Relaxed surfaces of YGe (Cmcm)

Miller indices refer to the conventional cell with roughly a = 4.3 Å, b = 10.7 Å, c = 3.9 Å. A slab's termination, or an adsorbate's site, needn't be the most stable one. Unless it was free, the lattice is the bulk crystal's, which may come from another functional.

A (111) slab (12 Ge and 12 Y atoms), relaxed in r2SCAN:
24
Lattice="5.7765 0 0 1.5898 5.6111 0 0 0 30.2543" pbc="T T F"
Ge 5.668 0.324 7.609
Y 1.278 2.999 7.883
Ge 4.184 2.289 8.355
Y 4.343 5.283 8.455
Ge 5.837 3.215 10.501
Y 5.578 0.264 10.597
Y 2.827 2.448 11.203
Ge 4.146 5.109 11.374
Ge 4.23 0.416 13.263
Y 5.559 3.067 13.416
Y 2.807 5.24 14.04
Ge 2.559 2.279 14.181
Ge 4.225 3.193 16.073
Y 3.976 0.232 16.215
Y 1.225 2.405 16.838
Ge 2.553 5.056 16.991
Ge 2.638 0.363 18.881
Y 3.956 3.024 19.051
Y 6.982 5.208 19.657
Ge 0.946 2.257 19.753
Y 2.44 0.189 21.799
Ge 2.599 3.183 21.899
Y 5.505 2.473 22.372
Ge 6.892 5.148 22.645

A (010) slab (6 Ge and 6 Y atoms), relaxed in r2SCAN:
12
Lattice="3.9553 0 0 0 4.2856 0 0 0 28.9974" pbc="T T F"
Y 0.989 0 7.749
Ge 2.966 2.143 8.146
Ge 0.989 2.143 10.047
Y 2.966 0 10.613
Y 0.989 2.143 13.012
Ge 2.966 0 13.599
Ge 0.989 0 15.399
Y 2.966 2.143 15.985
Y 0.989 0 18.385
Ge 2.966 2.143 18.951
Ge 0.989 2.143 20.851
Y 2.966 0 21.249

A (171) slab (16 Ge and 16 Y atoms), relaxed in r2SCAN:
32
Lattice="5.8319 0 0 0.6412 11.5008 0 0 0 26.7383" pbc="T T F"
Y 3.86 2.377 7.849
Ge 0.915 2.773 8.17
Ge 2.44 4.721 8.96
Y 1.785 11.417 9.109
Ge 4.056 0.032 9.418
Y 5.296 4.903 9.641
Y 4.901 8.805 10.404
Ge 5.428 2.187 10.537
Ge 2 9.053 10.85
Y 2.497 2.497 11.016
Y 2.252 6.16 11.635
Ge 3.323 11.129 11.819
Ge 5.163 6.441 12.115
Y 6.255 11.393 12.334
Y 5.402 3.615 13.108
Ge 0.658 8.515 13.105
Ge 2.491 3.926 13.633
Y 3.579 8.826 13.63
Y 2.726 1.049 14.405
Ge 3.819 6 14.624
Ge 5.658 1.312 14.919
Y 0.898 6.282 15.103
Y 0.652 9.944 15.722
Ge 1.149 3.389 15.888
Ge 3.553 10.254 16.202
Y 4.08 3.637 16.334
Y 3.685 7.538 17.097
Ge 4.284 0.908 17.32
Y 1.365 1.024 17.63
Ge 0.71 7.72 17.779
Ge 2.234 9.668 18.568
Y 5.121 10.065 18.889

A (131) slab (14 Ge and 14 Y atoms), relaxed in r2SCAN:
28
Lattice="5.8319 0 0 1.1079 6.9127 0 0 0 29.5781" pbc="T T F"
Y 3.843 5.901 7.75
Ge 6.756 6.428 7.939
Ge 1.334 1.591 7.957
Y 4.2 2.027 8.474
Y 1.171 3.984 9.797
Ge 4.069 4.373 10.156
Ge 5.436 6.736 10.33
Y 1.381 0.29 10.679
Y 4.281 2.146 12.168
Ge 1.363 2.627 12.525
Ge 2.708 4.907 12.552
Y 5.645 5.345 12.895
Y 1.61 0.297 14.413
Ge 4.524 0.747 14.774
Ge 5.858 3.071 14.804
Y 2.94 3.521 15.165
Y 5.844 5.386 16.683
Ge 2.949 5.824 17.026
Ge 3.186 1.191 17.053
Y 0.269 1.673 17.41
Y 3.169 3.528 18.899
Ge 6.053 3.995 19.248
Ge 1.588 6.358 19.422
Y 4.487 6.747 19.781
Y 0.35 1.791 21.104
Ge 3.215 2.227 21.621
Ge 4.734 4.304 21.639
Y 1.815 4.831 21.828

A (151) slab (14 Ge and 14 Y atoms), relaxed in r2SCAN:
28
Lattice="5.8319 0 0 -2.0414 9.0321 0 0 0 27.1831" pbc="T T F"
Y 3.887 3.771 7.838
Ge 0.95 4.229 8.069
Ge 2.482 6.245 8.592
Y -0.497 6.553 9.217
Y 1.167 1.541 9.417
Ge 4.089 1.761 9.815
Ge -0.39 3.981 10.526
Y 2.511 4.362 10.961
Y 2.27 8.071 11.008
Ge -0.651 8.427 11.433
Ge 2.704 1.645 12.165
Y -0.2 1.967 12.635
Y -0.437 5.765 12.861
Ge 2.476 6.146 13.314
Ge 3.822 8.293 13.87
Y 0.904 8.674 14.322
Y 2.708 3.44 14.548
Ge -0.196 3.762 15.018
Ge 1.118 6.012 15.75
Y -0.003 1.045 16.222
Y 4.029 6.368 16.175
Ge 2.898 1.426 16.657
Ge 4.251 3.646 17.368
Y 1.342 3.866 17.766
Y 0.963 7.886 17.966
Ge 3.817 8.194 18.591
Ge 1.559 1.178 19.114
Y 4.453 1.636 19.346

A (190) slab (18 Ge and 18 Y atoms), relaxed in r2SCAN:
36
Lattice="3.9553 0 0 0 20.0175 0 0 0 26.2409" pbc="T T F"
Y 2.966 0.977 7.849
Ge 0.989 18.745 7.84
Ge 0.989 2.93 8.764
Y 2.966 5.1 8.912
Y 0.989 16.244 9.408
Ge 2.966 18.425 9.519
Ge 0.989 7.056 9.834
Y 2.966 9.22 9.991
Ge 2.966 2.464 10.596
Y 0.989 0.281 10.661
Ge 0.989 11.182 10.979
Y 2.966 13.421 11.061
Y 0.989 4.362 11.687
Ge 2.966 6.563 11.671
Ge 0.989 15.322 12.234
Y 2.966 17.556 12.345
Ge 2.966 10.693 12.744
Y 0.989 8.455 12.756
Y 2.966 1.684 13.485
Ge 0.989 19.463 13.497
Y 0.989 12.6 13.896
Ge 2.966 14.834 14.007
Ge 0.989 3.575 14.57
Y 2.966 5.776 14.554
Y 0.989 16.735 15.18
Ge 2.966 18.974 15.262
Ge 0.989 7.674 15.645
Y 2.966 9.857 15.579
Y 0.989 0.918 16.25
Ge 2.966 3.082 16.407
Ge 0.989 11.731 16.722
Y 2.966 13.912 16.833
Y 0.989 5.039 17.329
Ge 2.966 7.209 17.477
Y 0.989 9.162 18.392
Ge 2.966 11.411 18.401

A (001) slab (8 Ge and 8 Y atoms), relaxed in r2SCAN:
16
Lattice="4.2856 0 0 2.1428 5.3643 0 0 0 29.1437" pbc="T T F"
Y 4.286 1.474 7.635
Ge 4.286 4.73 7.556
Ge 2.143 0.923 9.574
Y 2.143 3.91 9.57
Y 4.286 1.502 11.584
Ge 4.286 4.443 11.602
Ge 2.143 0.9 13.573
Y 2.143 3.882 13.569
Y 4.286 1.482 15.575
Ge 4.286 4.465 15.571
Ge 2.143 0.921 17.542
Y 2.143 3.863 17.56
Y 4.286 1.454 19.574
Ge 4.286 4.442 19.57
Y 2.143 3.89 21.508
Ge 2.143 0.635 21.588

A (081) slab (18 Ge and 18 Y atoms), relaxed in r2SCAN:
36
Lattice="4.2856 0 0 2.1428 16.706 0 0 0 26.5488" pbc="T T F"
Ge 4.286 0.554 7.825
Y 4.286 15.279 7.88
Y 2.143 4.872 8.612
Ge 4.286 3.006 8.653
Ge 2.143 13.532 8.935
Y 4.286 11.5 9.112
Y 2.143 1.359 9.876
Ge 2.143 9.739 10.077
Ge 2.143 15.963 10.076
Y 4.286 7.663 10.234
Ge 2.143 12.175 11.302
Y 4.286 14.235 11.274
Ge 2.143 5.967 11.355
Y 4.286 3.898 11.53
Y 4.286 10.459 12.422
Ge 2.143 8.402 12.466
Ge 2.143 2.23 12.756
Y 4.286 0.152 12.909
Y 4.286 6.738 13.64
Ge 2.143 4.66 13.793
Y 2.143 13.137 14.127
Ge 4.286 15.194 14.082
Y 4.286 2.992 15.018
Ge 2.143 0.923 15.193
Ge 4.286 11.421 15.247
Y 2.143 9.361 15.275
Y 2.143 15.933 16.315
Ge 4.286 7.633 16.472
Ge 4.286 13.857 16.471
Y 2.143 5.531 16.672
Y 2.143 12.096 17.437
Ge 4.286 10.063 17.614
Y 2.143 2.018 17.937
Ge 4.286 3.884 17.896
Ge 4.286 6.336 18.723
Y 2.143 8.317 18.669

A (170) slab (16 Ge and 16 Y atoms), relaxed in r2SCAN:
32
Lattice="3.9553 0 0 0 15.9301 0 0 0 27.1155" pbc="T T F"
Ge 0.989 14.363 7.797
Y 2.966 0.661 7.99
Ge 0.989 2.533 9.065
Y 0.989 11.742 9.166
Y 2.966 4.681 9.357
Ge 2.966 13.911 9.452
Ge 0.989 6.548 10.459
Y 2.966 8.771 10.615
Y 0.989 15.688 10.742
Ge 2.966 1.93 10.862
Ge 0.989 10.599 11.892
Y 0.989 3.734 12.087
Ge 2.966 5.944 12.207
Y 2.966 12.828 12.175
Y 0.989 7.777 13.416
Ge 0.989 14.632 13.516
Ge 2.966 10.003 13.6
Y 2.966 0.928 13.7
Ge 0.989 2.76 14.909
Y 0.989 11.807 14.94
Y 2.966 4.97 15.029
Ge 2.966 14.036 15.223
Ge 0.989 6.775 16.253
Y 2.966 8.947 16.373
Y 0.989 15.864 16.501
Ge 2.966 2.156 16.656
Ge 0.989 10.724 17.664
Y 0.989 4.024 17.759
Y 2.966 12.892 17.949
Ge 2.966 6.171 18.05
Y 0.989 8.044 19.126
Ge 2.966 10.272 19.319

A (112) slab (14 Ge and 14 Y atoms), relaxed in r2SCAN:
28
Lattice="5.7765 0 0 -2.5969 8.8883 0 0 0 27.2073" pbc="T T F"
Y -1.167 8.782 7.823
Ge 1.806 7.813 8.075
Ge 1.493 2.688 8.372
Y 4.362 1.768 9.027
Y 2.851 5.23 9.268
Ge 0.029 4.243 9.808
Ge 3.238 8.049 10.204
Y 0.253 7.134 10.678
Y 1.393 1.673 11.219
Ge 4.118 0.724 11.723
Ge 1.649 4.54 11.955
Y 4.419 3.551 12.441
Y 2.979 7.032 12.957
Ge -0.056 6.036 13.408
Ge 0.056 1.005 13.799
Y 2.797 0.009 14.25
Y 1.358 3.49 14.766
Ge 4.127 2.501 15.252
Ge 1.659 6.316 15.485
Y -1.393 5.367 15.988
Y 2.926 8.795 16.53
Ge -0.058 7.88 17.004
Ge -0.029 2.797 17.4
Y 2.925 1.81 17.939
Y 1.414 5.272 18.18
Ge 4.284 4.352 18.836
Ge 1.373 8.116 19.132
Y -1.43 7.147 19.385
